Relaxed point defects in In2TeO5 (P21/c)

Each is one defect in a periodic cell, named by the atoms that it adds and removes. Nearby atoms may have rearranged, and its site needn't be the most stable one. Unless it was free, the lattice is the bulk crystal's, which may come from another functional.

O in place of one Te atom (In16O41Te7, charge -4), loosely relaxed in r2SCAN:
64
Lattice="8.2066 -5.3924 0.0118 8.2066 5.3924 0.0118 3.7157 0 10.6247" pbc="T T T"
In 6.569 -2.5 0.01
O 8.357 -1.413 0.436
O 8.408 4.011 0.361
O 13.818 -0.746 0.649
O 5.712 -0.659 0.9
O 11.486 -2.174 1.145
O 3.058 -1.711 1.286
Te 12.058 -0.385 1.336
In 15.839 0.217 1.566
In 7.777 0.293 1.575
Te 4.107 -0.299 1.831
O 9.59 -4.026 1.885
O 6.411 -3.475 1.88
O 6.425 1.921 1.891
O 9.563 1.533 2.032
O 12.709 -1.151 3.309
O 4.632 -1.213 3.402
O 7.773 -0.77 3.382
O 15.93 -0.79 3.404
Te 10.129 -3.152 3.482
In 6.486 -2.458 3.707
Te 9.934 2.392 3.654
In 6.255 3.046 3.663
O 2.753 0.706 4.133
O 8.478 -3.438 4.31
O 10.735 0.934 4.496
O 8.271 2.008 4.455
O 13.942 1.34 4.859
O 5.681 1.351 4.917
In 12.46 -0.16 5.239
In 7.577 0.152 5.291
In 4.298 -0.236 5.357
In 15.833 0.133 5.38
O 6.154 -1.372 5.641
O 14.294 -1.379 5.662
O 11.508 -2.004 6.086
O 11.801 3.306 6.192
O 9.298 4.334 6.159
O 8.975 -0.907 6.589
In 13.522 -2.967 6.828
O 15.88 1.45 6.95
In 13.996 2.299 6.928
Te 10.163 2.979 7.06
Te 9.914 -2.388 7.238
O 7.28 1.214 7.219
O 4.163 0.691 7.252
O 12.581 0.702 7.256
O 13.659 -2.083 8.686
O 10.687 -1.381 8.662
O 13.749 3.403 8.709
O 10.593 3.883 8.652
Te 7.866 0.364 8.811
In 4.256 -0.36 9.071
In 12.612 -0.313 9.088
O 8.63 -2.596 9.387
O 8.798 1.856 9.423
O 6.273 0.665 9.803
O 15.94 1.766 9.883
O 11.723 -4.1 10.243
O 11.864 1.311 10.268
In 13.579 -2.897 10.615
O 14.35 0.085 10.555
In 13.932 2.326 10.55
In 10.337 2.833 10.602

O in place of one Te atom (In16O41Te7, charge -1, atomic moments summing to 0.9 μB), loosely relaxed in r2SCAN:
64
Lattice="8.2066 -5.3924 0.0118 8.2066 5.3924 0.0118 3.7157 0 10.6247" pbc="T T T"
In 9.886 2.42 0.026
O 8.382 -1.384 0.427
O 8.371 4.006 0.366
O 13.834 -0.708 0.733
O 5.646 -0.76 0.782
O 11.42 -2.058 1.192
O 11.405 3.365 1.227
Te 12.163 -0.393 1.572
In 7.673 0.248 1.594
In 15.834 0.216 1.579
Te 4.05 -0.483 1.776
O 9.513 -3.975 1.937
O 6.38 -3.482 1.904
O 6.324 1.871 1.914
O 9.455 1.48 2.057
O 12.8 -1.091 3.312
O 4.64 -1.261 3.394
O 7.763 -0.797 3.413
O 15.94 -0.83 3.378
Te 10.108 -3.162 3.53
Te 10.018 2.304 3.639
In 6.496 -2.46 3.74
In 6.336 2.976 3.684
O 2.795 0.703 4.082
O 10.887 0.825 4.342
O 8.513 -3.462 4.514
O 8.407 2.024 4.591
O 5.747 1.355 4.95
O 14.103 1.347 5.043
In 4.295 -0.178 5.339
In 12.54 -0.128 5.3
In 7.602 0.148 5.315
In 15.866 0.073 5.308
O 6.135 -1.375 5.683
O 14.354 -1.377 5.676
O 11.656 -1.965 6.078
O 11.68 3.358 6.194
O 17.549 -0.676 6.304
O 9.169 -0.722 6.531
In 13.638 -2.976 6.895
In 13.681 2.43 6.954
Te 10.072 -2.247 7.1
Te 10.007 3.176 7.078
O 4.155 0.742 7.244
O 12.515 0.718 7.28
O 7.257 1.178 7.26
O 15.727 1.441 7.348
O 16.222 1.173 8.63
O 13.692 -2.042 8.728
O 10.681 -1.465 8.706
O 10.556 3.942 8.695
O 13.735 3.434 8.763
Te 7.852 0.4 8.87
O 8.52 -3.022 9.119
In 4.226 -0.313 9.055
In 12.678 -0.253 9.147
O 8.695 1.946 9.443
O 6.249 0.651 9.863
O 11.705 -4.1 10.266
O 14.433 0.517 10.263
O 11.696 1.294 10.29
In 13.572 -2.894 10.637
In 10.307 -2.54 10.617
In 10.242 2.826 10.632

O in place of one Te atom (In16O41Te7, charge -3, atomic moments summing to 0.9 μB), loosely relaxed in r2SCAN:
64
Lattice="8.2066 -5.3924 0.0118 8.2066 5.3924 0.0118 3.7157 0 10.6247" pbc="T T T"
In 6.686 -2.513 0.012
O 8.361 3.978 0.342
O 8.423 -1.39 0.407
O 13.805 -0.711 0.677
O 5.682 -0.734 0.856
O 11.468 -2.13 1.108
O 11.146 3.747 1.344
Te 12.069 -0.381 1.405
In 15.866 0.194 1.571
In 7.728 0.292 1.563
Te 4.109 -0.317 1.842
O 9.592 -4.037 1.878
O 6.471 -3.482 1.877
O 6.349 1.911 1.88
O 9.523 1.539 2.044
O 12.688 -1.092 3.264
O 7.779 -0.79 3.348
O 4.644 -1.251 3.401
O 15.937 -0.807 3.41
Te 10.138 -3.185 3.476
Te 9.868 2.482 3.644
In 6.509 -2.472 3.706
In 6.246 3.033 3.652
O 2.773 0.674 4.116
O 8.521 -3.448 4.384
O 8.213 2 4.401
O 10.752 1.096 4.541
O 5.68 1.339 4.903
O 13.982 1.339 4.863
In 12.465 -0.086 5.218
In 7.594 0.152 5.249
In 4.326 -0.251 5.353
In 15.853 0.09 5.413
O 14.261 -1.378 5.62
O 6.208 -1.384 5.652
O 11.562 -1.983 5.996
O 9.335 4.167 6.053
O 11.897 3.321 6.279
O 9.096 -0.798 6.505
In 13.603 -2.984 6.824
In 13.997 2.286 6.938
Te 10.022 -2.309 7.08
O 15.813 1.303 7.063
Te 10.239 2.896 7.055
O 4.151 0.724 7.233
O 12.523 0.71 7.245
O 7.288 1.196 7.196
O 10.69 -1.466 8.633
O 10.558 3.875 8.641
O 13.67 -2.081 8.667
Te 7.852 0.353 8.794
O 13.762 3.368 8.75
In 4.23 -0.384 9.021
In 12.682 -0.277 9.088
O 8.724 1.859 9.428
O 8.598 -2.756 9.527
O 6.249 0.629 9.762
O 11.754 -4.133 10.236
O 11.74 1.291 10.259
O 14.341 0.268 10.434
O 15.986 2.006 10.37
In 13.606 -2.929 10.579
In 13.708 2.381 10.635
In 10.248 2.834 10.59

O in place of one In atom (In15O41Te8, charge +1, atomic moments summing to 1.7 μB), loosely relaxed in r2SCAN:
64
Lattice="8.2066 -5.3924 0.0118 8.2066 5.3924 0.0118 3.7157 0 10.6247" pbc="T T T"
In 6.479 2.911 0.013
O 8.375 -1.32 0.32
O 8.36 3.964 0.301
O 13.509 -0.741 0.495
O 5.766 -0.951 0.925
O 11.42 3.32 1.286
O 11.205 -1.944 1.36
In 7.694 0.252 1.574
Te 12.142 -0.4 1.734
Te 4.132 -0.553 1.815
O 9.615 -3.967 1.898
O 9.54 1.444 1.938
O 6.382 1.925 1.894
O 15.5 0.442 2.023
O 6.491 -3.775 2.067
O 15.51 -0.287 3.136
O 12.854 -1.146 3.335
O 4.696 -1.351 3.427
O 7.78 -0.772 3.402
Te 10.162 -3.241 3.493
Te 10.088 2.279 3.533
In 6.323 2.901 3.701
In 6.586 -2.417 3.888
O 2.821 0.575 4.02
O 10.876 0.763 4.243
O 8.398 2.095 4.398
O 8.519 -3.506 4.499
O 5.769 1.347 4.966
O 14.008 1.402 5.043
In 4.32 -0.178 5.338
In 12.52 -0.099 5.306
In 7.645 0.208 5.302
In 15.806 0.235 5.495
O 14.437 -1.367 5.553
O 6.205 -1.337 5.756
O 11.734 -1.944 6.107
O 11.702 3.378 6.158
O 17.486 -0.724 6.325
O 9.258 -0.656 6.414
In 13.683 -2.95 6.919
Te 10.08 -2.209 7.006
In 13.665 2.453 6.979
Te 10.053 3.143 7.052
O 4.167 0.792 7.204
O 7.341 1.256 7.226
O 12.41 0.765 7.254
O 15.52 1.258 7.369
O 10.605 -1.456 8.648
O 13.806 -1.898 8.71
O 10.563 3.955 8.666
Te 7.871 0.415 8.834
O 13.749 3.49 8.774
In 12.472 -0.277 9.047
In 4.231 -0.245 9.023
Te 16.127 0.407 8.966
O 8.729 1.929 9.469
O 8.667 -3.415 9.596
O 6.273 0.682 9.79
O 14.504 0.638 9.925
O 11.817 -4.004 10.114
O 11.767 1.387 10.282
In 10.37 -2.635 10.54
In 13.575 -2.906 10.632
In 13.655 2.498 10.63

O in place of one In atom (In15O41Te8, charge +3), loosely relaxed in r2SCAN:
64
Lattice="8.2066 -5.3924 0.0118 8.2066 5.3924 0.0118 3.7157 0 10.6247" pbc="T T T"
In 9.909 2.547 0.076
In 6.618 2.836 0.118
O 8.432 -1.304 0.316
O 8.446 4.084 0.543
O 5.696 -0.698 0.695
O 11.613 -2.011 1.028
O 14.018 -0.745 0.989
O 11.567 3.281 1.155
In 7.776 0.247 1.58
In 15.932 0.385 1.568
Te 4.114 -0.514 1.736
Te 12.324 -0.466 1.764
O 9.594 -3.939 1.912
O 6.427 -3.405 1.873
O 6.383 1.818 1.924
O 9.563 1.489 1.962
O 12.722 -1.279 3.444
O 4.72 -1.242 3.363
O 7.784 -0.685 3.422
Te 10.114 -3.221 3.582
O 15.594 -0.62 3.584
Te 10.033 2.373 3.562
In 6.632 -2.413 3.695
In 6.32 2.855 3.688
O 2.641 0.566 4.192
O 10.945 0.896 4.176
O 8.471 -3.338 4.425
O 8.382 2.076 4.458
O 14.065 1.017 4.622
O 15.117 0.013 4.875
O 5.741 1.447 5.102
In 4.258 -0.18 5.296
In 12.273 -0.146 5.337
In 7.633 0.168 5.311
O 14.443 -1.04 5.548
O 6.067 -1.451 5.623
O 11.792 -2.003 6.225
O 11.374 3.515 6.228
O 9.372 -0.661 6.316
Te 10.058 -2.252 6.992
In 13.516 2.602 7.031
In 13.628 -3.131 7.078
O 15.423 1.584 7.108
O 12.349 0.877 7.191
O 7.347 1.143 7.243
O 4.155 0.638 7.27
Te 9.902 3.086 7.367
O 16.627 -0.905 7.588
Te 15.989 0.6 8.517
O 13.767 -1.843 8.646
O 10.536 -1.477 8.656
O 13.83 3.536 8.843
O 10.736 3.811 8.843
Te 7.931 0.37 8.87
In 12.387 -0.263 8.997
In 4.279 -0.254 9.148
O 17.379 1.481 9.267
O 8.987 1.891 9.261
O 14.623 0.589 9.766
O 6.368 0.807 9.811
O 11.856 -3.989 10.254
O 11.868 1.356 10.264
In 13.662 -2.778 10.63
In 10.328 -2.521 10.594

O in place of one In atom (In15O41Te8, charge -1), loosely relaxed in r2SCAN:
64
Lattice="8.2066 -5.3924 0.0118 8.2066 5.3924 0.0118 3.7157 0 10.6247" pbc="T T T"
In 9.872 -2.868 0.03
In 6.612 2.974 0.044
In 6.641 -2.753 0.063
O 8.418 3.992 0.317
O 8.329 -1.383 0.386
O 13.484 -0.76 0.484
O 5.721 -0.969 0.915
O 11.424 3.266 1.271
O 11.082 -1.747 1.386
In 7.656 0.242 1.555
Te 4.089 -0.584 1.809
Te 12.189 -0.319 1.765
O 9.774 -3.967 1.906
O 6.366 1.929 1.903
O 9.526 1.411 1.958
O 14.577 1.572 2.141
O 15.569 0.397 2.153
O 15.502 -0.412 3.312
O 4.666 -1.359 3.432
O 12.776 -1.166 3.374
O 7.745 -0.753 3.399
Te 10.204 -3.21 3.52
Te 10.066 2.28 3.53
In 6.338 2.978 3.687
In 6.582 -2.45 3.83
O 2.805 0.598 4.113
O 10.865 0.788 4.282
O 8.396 2.105 4.424
O 8.539 -3.46 4.495
O 5.775 1.375 4.951
O 13.996 1.406 5.059
In 12.52 -0.11 5.343
In 7.627 0.211 5.296
In 4.352 -0.18 5.355
In 15.812 0.215 5.417
O 14.39 -1.362 5.629
O 6.215 -1.349 5.719
O 11.703 3.375 6.148
O 11.712 -1.958 6.178
O 17.467 -0.742 6.316
O 9.24 -0.677 6.413
In 13.675 -2.96 6.947
In 13.684 2.444 6.975
Te 10.056 -2.209 7.069
Te 10.061 3.149 7.06
O 4.262 0.726 7.246
O 7.364 1.281 7.237
O 12.396 0.766 7.278
O 15.54 1.237 7.339
O 10.572 3.999 8.645
O 13.828 -1.868 8.726
O 10.542 -1.447 8.703
O 13.822 3.493 8.737
Te 7.925 0.468 8.858
Te 16.094 0.366 8.952
In 4.266 -0.275 9.134
In 12.421 -0.314 9.074
O 8.804 1.977 9.467
O 8.718 -3.487 9.57
O 6.346 0.726 9.845
O 14.485 0.67 9.905
O 11.865 -3.901 9.98
O 11.723 1.285 10.274
In 13.554 2.515 10.614

O in place of one In atom (In15O41Te8, charge -3), loosely relaxed in r2SCAN:
64
Lattice="8.2066 -5.3924 0.0118 8.2066 5.3924 0.0118 3.7157 0 10.6247" pbc="T T T"
In 9.848 -2.788 0.033
In 6.503 -2.549 0.06
In 9.826 2.54 0.057
In 6.543 2.875 0.094
O 8.327 -1.313 0.409
O 8.399 4.092 0.381
O 5.639 -0.667 0.844
O 13.937 -0.638 0.79
O 11.467 -1.879 1.117
O 11.557 3.293 1.067
In 15.973 0.324 1.583
In 7.652 0.292 1.662
Te 3.977 -0.505 1.781
Te 12.334 -0.362 1.754
O 9.542 -3.812 1.959
O 6.414 -3.496 1.971
O 9.562 1.36 1.965
O 6.434 1.997 2.026
O 9.374 4.003 3.106
O 12.977 -1.152 3.32
O 8.014 4.502 3.289
O 4.613 -1.203 3.389
O 7.684 -0.797 3.423
Te 10.101 -2.986 3.598
Te 10.177 2.07 3.622
In 6.516 -2.527 3.861
In 6.564 3.012 3.89
O 2.879 0.93 4.134
O 10.703 0.316 4.245
O 8.534 -3.26 4.547
O 8.52 1.949 4.583
O 13.498 1.601 4.92
O 5.832 1.34 4.995
In 12.502 -0.164 5.341
In 4.303 -0.111 5.319
In 7.617 0.125 5.339
O 14.208 -1.391 5.694
O 6.099 -1.318 5.731
O 11.498 -1.994 6.142
O 11.555 3.555 6.214
O 9.007 -0.773 6.682
O 17.354 -0.419 6.759
In 13.605 -2.933 6.926
In 13.537 2.442 6.908
Te 9.922 -2.334 7.129
Te 9.898 3.362 7.131
O 4.13 0.822 7.26
O 12.268 0.76 7.293
O 7.266 1.255 7.323
O 15.408 1.535 7.345
O 10.546 -1.529 8.741
Te 15.943 0.465 8.73
O 13.648 3.489 8.748
O 13.676 -1.896 8.751
O 10.574 3.92 8.814
Te 7.835 0.454 8.92
In 4.194 -0.251 9.049
In 12.375 -0.242 9.095
O 8.778 -3.566 9.487
O 8.679 1.983 9.554
O 6.221 0.738 9.882
O 14.381 0.732 9.859
O 11.756 -4.02 10.286
O 11.683 1.341 10.339

O in place of one In atom (In15O41Te8, charge -5), loosely relaxed in r2SCAN:
64
Lattice="8.2066 -5.3924 0.0118 8.2066 5.3924 0.0118 3.7157 0 10.6247" pbc="T T T"
In 9.823 -2.779 0.062
In 9.79 2.543 0.085
In 6.535 2.892 0.147
O 8.323 -1.271 0.353
O 8.407 4.138 0.41
O 5.618 -0.579 0.72
O 13.883 -0.687 0.835
O 11.492 3.398 1.078
O 11.354 -1.78 1.15
In 15.874 0.336 1.608
In 7.663 0.275 1.688
O 6.366 -3.304 1.817
Te 4.033 -0.437 1.773
Te 12.305 -0.362 1.926
O 9.621 1.281 1.905
O 9.508 -3.793 2.023
O 6.486 1.993 2.066
O 8.819 3.439 3.239
O 12.907 -1.435 3.344
O 4.702 -1.161 3.339
O 7.742 -0.937 3.388
O 15.255 0.144 3.516
Te 10.253 -2.993 3.608
Te 10.164 2.107 3.586
O 10.96 0.202 3.849
In 6.699 -2.921 3.861
In 6.792 3.38 3.867
O 2.913 0.824 4.115
O 8.784 -3.137 4.76
O 13.322 1.7 4.933
O 6.005 1.413 4.953
O 9.029 1.638 5.047
In 12.529 -0.189 5.284
In 4.459 -0.111 5.261
In 7.667 0.05 5.273
O 6.163 -1.365 5.717
O 14.238 -1.329 5.773
O 11.473 -2.035 6.041
O 11.59 3.626 6.276
O 8.989 -0.846 6.702
O 17.215 -0.672 6.718
In 13.701 -2.942 6.895
In 13.5 2.459 6.912
Te 9.922 -2.403 7.061
O 4.216 0.818 7.218
Te 9.958 3.24 7.178
O 12.248 0.738 7.26
O 15.383 1.482 7.275
O 7.294 1.233 7.351
O 10.591 -1.564 8.664
Te 15.917 0.465 8.713
O 13.685 -1.917 8.752
O 13.629 3.488 8.761
O 10.55 3.989 8.843
In 4.186 -0.233 9.044
Te 7.843 0.464 8.955
In 12.377 -0.242 9.065
O 8.718 -3.52 9.431
O 8.653 2.009 9.598
O 14.336 0.774 9.772
O 6.219 0.744 9.903
O 11.759 -4.008 10.269
O 11.665 1.37 10.301
In 10.213 -2.493 10.584

O in place of one In atom (In15O41Te8, charge +2, atomic moments summing to 0.8 μB), loosely relaxed in r2SCAN:
64
Lattice="8.2066 -5.3924 0.0118 8.2066 5.3924 0.0118 3.7157 0 10.6247" pbc="T T T"
In 9.901 2.534 0.06
In 6.583 2.831 0.102
O 8.423 -1.323 0.321
O 8.419 4.063 0.557
O 5.69 -0.718 0.728
O 13.964 -0.736 0.956
O 11.531 -1.992 1.099
O 11.503 3.318 1.221
In 7.751 0.242 1.569
In 15.91 0.369 1.572
Te 4.11 -0.498 1.767
Te 12.289 -0.448 1.782
O 9.586 -3.963 1.913
O 6.42 -3.411 1.882
O 6.362 1.822 1.933
O 9.533 1.496 1.967
O 4.725 -1.241 3.384
O 7.787 -0.682 3.421
O 12.729 -1.267 3.451
Te 10.109 -3.219 3.575
O 15.614 -0.655 3.567
Te 10.027 2.371 3.56
In 6.639 -2.415 3.697
In 6.324 2.845 3.699
O 2.685 0.583 4.165
O 10.97 0.898 4.151
O 8.46 -3.374 4.401
O 8.395 2.055 4.485
O 14.078 0.987 4.63
O 15.12 -0.004 4.888
O 5.756 1.433 5.11
In 4.277 -0.192 5.313
In 7.656 0.144 5.335
In 12.256 -0.159 5.359
O 14.454 -1.059 5.548
O 6.112 -1.473 5.631
O 11.797 -2.04 6.207
O 11.497 3.48 6.194
O 9.384 -0.716 6.304
Te 10.075 -2.287 7.03
In 13.624 -3.141 7.079
O 17.162 -0.599 7.059
In 13.625 2.532 7.051
O 12.388 0.847 7.191
O 15.437 1.451 7.171
O 4.127 0.653 7.27
O 7.33 1.122 7.261
Te 9.956 3.177 7.27
O 10.598 -1.471 8.65
Te 16.027 0.455 8.585
O 13.802 -1.875 8.663
O 13.801 3.544 8.839
Te 7.92 0.415 8.917
O 10.704 3.838 8.855
In 12.46 -0.246 9.021
In 4.248 -0.273 9.139
O 8.96 -3.65 9.267
O 8.798 1.987 9.395
O 14.5 0.7 9.755
O 6.304 0.763 9.822
O 11.816 -4.014 10.254
O 11.809 1.345 10.276
In 13.638 -2.809 10.636
In 10.295 -2.537 10.577

O in place of one In atom (In15O41Te8, charge -2, atomic moments summing to 0.8 μB), loosely relaxed in r2SCAN:
64
Lattice="8.2066 -5.3924 0.0118 8.2066 5.3924 0.0118 3.7157 0 10.6247" pbc="T T T"
In 9.871 -2.786 0.017
In 6.502 -2.481 0.021
In 9.853 2.569 0.047
In 6.56 2.867 0.087
O 8.361 -1.301 0.41
O 8.404 4.119 0.423
O 5.663 -0.63 0.838
O 13.935 -0.649 0.798
O 11.503 3.384 1.116
O 11.485 -1.93 1.151
In 15.897 0.408 1.472
In 7.695 0.285 1.675
Te 4.017 -0.439 1.786
Te 12.329 -0.396 1.769
O 9.516 -3.844 1.918
O 6.362 -3.447 1.921
O 9.585 1.427 2.025
O 6.481 2.003 2.033
O 9.246 4.223 3.135
O 12.998 -1.176 3.334
O 16.172 -0.859 3.272
O 4.601 -1.188 3.388
O 7.7 -0.802 3.436
Te 10.018 -3.06 3.59
Te 10.238 1.952 3.725
In 6.47 -2.521 3.833
In 6.499 2.927 3.904
O 2.788 0.841 4.13
O 10.744 0.233 4.25
O 8.422 -3.385 4.462
O 8.536 1.927 4.59
O 13.437 1.6 4.88
O 5.803 1.291 5.006
In 4.262 -0.136 5.334
In 12.585 -0.205 5.378
In 7.593 0.092 5.362
O 14.279 -1.44 5.698
O 6.075 -1.345 5.721
O 11.556 -2.003 6.15
O 11.518 3.52 6.204
O 9.04 -0.783 6.644
O 17.377 -0.389 6.768
In 13.523 2.436 6.898
In 13.625 -2.953 6.954
Te 9.975 -2.316 7.135
Te 9.874 3.374 7.156
O 12.299 0.744 7.297
O 4.126 0.816 7.254
O 7.273 1.23 7.317
O 15.386 1.518 7.335
O 10.572 -1.476 8.731
Te 15.967 0.501 8.741
O 13.642 3.488 8.744
O 13.718 -1.88 8.751
O 10.583 3.928 8.83
Te 7.845 0.443 8.921
In 4.205 -0.248 9.039
In 12.421 -0.225 9.108
O 8.762 -3.472 9.454
O 8.697 1.966 9.556
O 6.227 0.734 9.873
O 14.416 0.747 9.897
O 11.745 -3.977 10.215
O 11.732 1.357 10.371

O in place of one In atom (In15O41Te8, charge -4, atomic moments summing to 0.9 μB), loosely relaxed in r2SCAN:
64
Lattice="8.2066 -5.3924 0.0118 8.2066 5.3924 0.0118 3.7157 0 10.6247" pbc="T T T"
In 6.538 -2.574 0.025
In 9.815 2.543 0.036
In 9.842 -2.803 0.062
In 6.536 2.877 0.118
O 8.405 4.1 0.34
O 8.335 -1.302 0.377
O 5.646 -0.674 0.744
O 13.94 -0.677 0.87
O 11.41 -1.803 1.107
O 11.471 3.397 1.121
In 7.657 0.288 1.637
In 16.003 0.234 1.667
Te 4.064 -0.452 1.778
Te 12.324 -0.354 1.848
O 6.479 -3.421 1.927
O 9.573 1.368 1.929
O 9.557 -3.834 2.016
O 6.384 1.939 2.023
O 8.679 3.577 3.035
O 12.893 -1.317 3.348
O 4.716 -1.189 3.357
O 7.737 -0.796 3.405
Te 10.252 -3.026 3.618
O 15.453 -0.094 3.615
Te 10.116 2.224 3.573
In 6.638 -2.598 3.852
In 6.71 3.172 3.869
O 10.927 0.44 3.962
O 2.846 0.763 4.143
O 8.731 -3.08 4.697
O 13.528 1.63 4.915
O 8.785 1.833 4.891
O 5.91 1.381 4.954
In 12.532 -0.161 5.29
In 4.39 -0.128 5.3
In 7.643 0.117 5.326
O 14.198 -1.377 5.75
O 6.153 -1.333 5.725
O 11.437 -2.023 6.01
O 11.602 3.556 6.242
O 9.025 -0.756 6.698
O 17.251 -0.66 6.709
In 13.651 -2.943 6.913
In 13.557 2.429 6.896
Te 9.904 -2.353 7.065
O 4.167 0.82 7.232
Te 9.957 3.231 7.159
O 12.277 0.74 7.257
O 7.262 1.234 7.345
O 15.446 1.514 7.322
O 10.595 -1.589 8.687
Te 15.943 0.46 8.742
O 13.658 3.491 8.728
O 13.682 -1.93 8.763
O 10.55 3.962 8.825
Te 7.84 0.447 8.939
In 4.184 -0.247 9.035
In 12.376 -0.267 9.062
O 16.929 1.84 9.542
O 8.662 1.985 9.576
O 14.344 0.749 9.784
O 6.228 0.721 9.902
O 11.784 -4.047 10.31
O 11.675 1.347 10.296

Te in place of one O atom (In16O39Te9, charge +2), loosely relaxed in r2SCAN:
64
Lattice="8.2066 -5.3924 0.0118 8.2066 5.3924 0.0118 3.7157 0 10.6247" pbc="T T T"
O 8.322 -1.41 0.387
O 8.542 4.002 0.353
O 14.088 -0.608 0.753
O 5.571 -0.906 0.853
O 11.727 2.66 1.108
In 7.563 0.217 1.548
Te 3.813 -0.929 1.646
In 16.18 0.176 1.639
Te 4.156 2.016 1.789
Te 12.869 0.306 1.861
O 6.224 2.123 1.862
O 9.688 -3.808 1.994
O 9.282 1.511 1.985
O 14.354 1.617 2.041
O 13.17 -0.805 3.34
O 4.472 -1.316 3.375
O 7.576 -0.734 3.368
O 16.139 -0.807 3.453
Te 10.026 2.259 3.544
Te 10.068 -3.036 3.736
In 6.354 -2.379 3.813
In 6.551 3.053 3.852
O 11.05 0.769 3.986
O 8.29 -3.362 4.366
O 10.633 -4.603 4.547
O 8.49 1.971 4.616
O 5.742 1.417 4.906
O 13.962 1.407 5.018
In 4.218 -0.082 5.308
In 7.543 0.155 5.321
In 15.84 0.208 5.341
In 12.483 -0.081 5.371
O 6.034 -1.288 5.701
O 14.329 -1.304 5.727
O 11.575 3.437 6.019
O 11.63 -1.933 6.106
O 9.146 -0.711 6.46
O 17.279 -0.732 6.603
In 13.644 -2.935 6.9
In 13.643 2.457 6.934
Te 10.006 -2.252 7.047
Te 10.024 3.135 7.049
O 7.295 1.275 7.223
O 4.158 0.826 7.251
O 12.283 0.846 7.268
O 15.483 1.224 7.272
O 10.694 3.963 8.625
O 13.706 -1.914 8.726
O 10.568 -1.505 8.683
Te 16.028 0.314 8.829
Te 7.912 0.546 8.837
O 13.778 3.427 8.756
In 4.33 -0.274 9.006
In 12.395 -0.28 9.019
O 8.769 -3.594 9.427
O 8.734 2.135 9.366
O 14.405 0.588 9.798
O 6.261 0.734 9.767
O 11.658 1.263 10.307
O 11.782 -4.113 10.39
In 10.393 2.956 10.479
In 13.553 -2.857 10.581
In 10.25 -2.631 10.556
In 13.612 2.385 10.612

Te in place of one O atom (In16O39Te9, charge +4), loosely relaxed in r2SCAN:
64
Lattice="8.2066 -5.3924 0.0118 8.2066 5.3924 0.0118 3.7157 0 10.6247" pbc="T T T"
O 8.404 -1.357 0.252
O 8.572 4.041 0.331
O 5.689 -0.803 0.812
O 14.208 -0.61 0.872
O 11.615 2.956 1.198
Te 12.951 0.748 1.265
In 7.665 0.211 1.551
In 16.173 0.183 1.618
Te 4.005 -0.727 1.688
O 6.156 2.127 1.825
O 6.215 -3.568 1.906
O 9.544 -3.774 1.996
Te 12.456 -2.744 2.035
O 9.339 1.524 1.963
O 12.948 -1.351 3.245
O 4.57 -1.235 3.386
O 7.638 -0.776 3.351
O 16.107 -0.742 3.468
Te 10.106 2.173 3.564
Te 10.049 -3.173 3.738
In 6.393 -2.39 3.833
In 6.664 3.025 3.875
O 10.912 0.585 4.046
O 10.64 -4.771 4.46
O 8.342 -3.337 4.561
O 8.507 1.961 4.58
O 5.788 1.379 4.893
O 13.953 1.361 4.967
In 12.453 -0.151 5.259
In 4.253 -0.094 5.333
In 7.575 0.136 5.311
In 15.821 0.191 5.368
O 6.062 -1.328 5.721
O 14.278 -1.297 5.677
O 11.538 3.454 5.997
O 11.599 -2.005 6.066
O 9.15 -0.694 6.474
O 17.071 -0.908 6.715
In 13.671 -2.935 6.833
In 13.606 2.415 6.912
Te 9.97 -2.267 6.982
Te 10.035 3.074 7.063
O 12.241 0.808 7.188
O 7.321 1.322 7.236
O 4.197 0.869 7.258
O 15.317 0.989 7.403
O 14.017 -1.656 8.623
O 10.578 -1.557 8.629
O 10.713 3.959 8.596
O 13.791 3.413 8.723
Te 15.593 -0.235 8.78
Te 7.93 0.6 8.851
In 4.352 -0.274 8.988
In 12.285 -0.19 8.984
O 8.64 2.193 9.525
O 6.293 0.793 9.811
O 14.286 0.523 9.934
O 16.894 1.476 10.143
O 11.849 -4.075 10.313
O 11.621 1.3 10.323
In 10.351 -2.574 10.479
In 10.409 3.005 10.466
In 13.581 -2.829 10.578
In 13.601 2.433 10.596

Te in place of one O atom (In16O39Te9, charge +6), loosely relaxed in r2SCAN:
64
Lattice="8.2066 -5.3924 0.0118 8.2066 5.3924 0.0118 3.7157 0 10.6247" pbc="T T T"
O 8.291 -1.463 0.342
O 8.417 3.985 0.317
O 13.554 -1.077 0.511
O 5.698 -0.886 0.911
Te 12.649 -2.448 1.394
O 11.448 3.135 1.39
In 7.723 0.123 1.586
In 16.053 0.137 1.624
Te 4.06 -0.608 1.811
O 9.509 -3.843 1.882
Te 12.482 0.713 2.049
O 9.347 1.599 1.99
O 6.015 2.103 1.983
O 14.199 1.516 2.156
O 12.786 -1.004 2.989
O 16.083 -0.878 3.412
O 7.724 -0.782 3.413
Te 10.051 -3.099 3.55
O 4.634 -1.245 3.455
Te 10.001 2.573 3.45
O 11.502 1.183 3.709
In 6.451 -2.384 3.893
In 6.597 2.973 3.926
O 2.852 0.804 3.988
O 8.438 -3.43 4.448
O 8.675 1.951 4.636
O 5.882 1.373 5.006
O 14.015 1.357 5.014
In 4.283 -0.103 5.35
In 12.492 -0.067 5.432
In 7.639 0.152 5.379
In 15.822 0.193 5.382
O 14.286 -1.303 5.676
O 6.132 -1.305 5.761
O 11.643 3.368 5.946
O 11.631 -1.94 5.979
O 17.482 -0.667 6.29
O 9.277 -0.569 6.457
In 13.656 -2.93 6.92
Te 10.012 -2.203 6.947
Te 10.019 3.142 6.862
In 13.677 2.454 6.959
O 4.12 0.864 7.225
O 12.279 0.874 7.287
O 15.522 1.261 7.31
O 7.359 1.369 7.429
O 10.618 3.944 8.487
O 10.599 -1.549 8.615
O 13.724 -1.944 8.749
O 13.761 3.493 8.754
In 4.21 -0.288 8.939
Te 15.982 0.376 8.906
In 12.405 -0.298 9.005
Te 7.781 0.469 8.993
O 14.33 0.609 9.818
O 16.676 1.863 9.8
O 6.141 0.63 9.903
O 8.509 1.95 10.101
In 10.519 2.84 10.218
O 11.527 -4.216 10.355
O 11.685 1.184 10.372
In 13.305 -2.995 10.488
In 10.179 -2.577 10.453
In 13.644 2.477 10.587
